Monoclinic BiSb3S4Te2 from first principles

This crystal was derived from Bi2S2Te (R3m; itself a constructed crystal) by replacing 75% of the Bi by Sb in an ordered pattern.

We optimised the atoms and lattice with plane-wave rVV10 in the DFT code, keeping the symmetry. For comparison we relaxed it with the hybrid HSE06+D3(BJ).

Computing times, on virtual CPUs of a shared AMD EPYC server
Method | k-points | One run
rVV10 | 6×4×6 | 87 s on 1 CPU
r2SCAN+D3(BJ) | 6×4×6 | 70 s on 1 CPU
r2SCAN0 | 4×2×4 | 2.2 min on 2 CPUs
HSE06+D3(BJ) | 4×2×4 | 80 s on 2 CPUs
One run is the wall time to compute the 10-atom cell from scratch, at fixed geometry with those k-points, plus any analysis of its bands, orbitals and charges, which differs between methods. Semilocal runs correct the energies, forces and stresses of HSE06+D3(BJ) for a coarse k-mesh, and a single run's time leaves them out.

Spin-orbit coupling is left out of the properties listed below, though the crystal holds Bi, Sb and Te. The formation energy's elemental references include the S8 molecule. HSE06+D3(BJ): In tests on layered crystals, this functional made a layer's own lattice about 1% too small, and put the layers about 3% too close. The HSE06+D3(BJ) k-mesh is coarse, which can put its gap about 0.05 eV off. The geometry comes from the rVV10 functional, which tends to make lattice constants too large, by up to about 3%.

The crystal is monoclinic (Cm). Its primitive cell in POSCAR format:
BiSb3S4Te2
1.0
2.0681 -3.582 0
6.2269 3.5951 -0.0001
-2.072 1.1917 9.5322
S Te Sb Bi
4 2 3 1
Direct
0.0894 0.6896 0.1788
0.5892 0.2066 0.1784
0.2551 0.0698 0.5102
0.7568 0.6028 0.5135
0.8995 0.3013 0.799
0.3994 0.7989 0.7987
0.9909 0.9976 0.9819
0.4966 0.4979 0.9932
0.6837 0.8884 0.3674
0.1798 0.394 0.3597

Property | Method and value
Band gap (eV) | rVV10 gives 0.55, HSE06+D3(BJ) gives 0.84
Formation energy (eV/atom) | rVV10 gives −0.327, HSE06+D3(BJ) gives −0.312
Volume per atom (Å³) | rVV10 gives 28.35, HSE06+D3(BJ) gives 25.75
Bulk modulus (GPa) | rVV10 gives 36

In rVV10 the gap is nearly direct in this ordered cell. r2SCAN0 typically makes a semiconductor's gap 0.7 eV too wide. The hybrid r2SCAN0 in a DFT program disagrees on the band gap, giving 1.42 eV.

At 0 K, rVV10 finds no imaginary vibration at the zone centre, though r2SCAN+D3(BJ) in a DFT program finds a vibration that is very soft or unstable.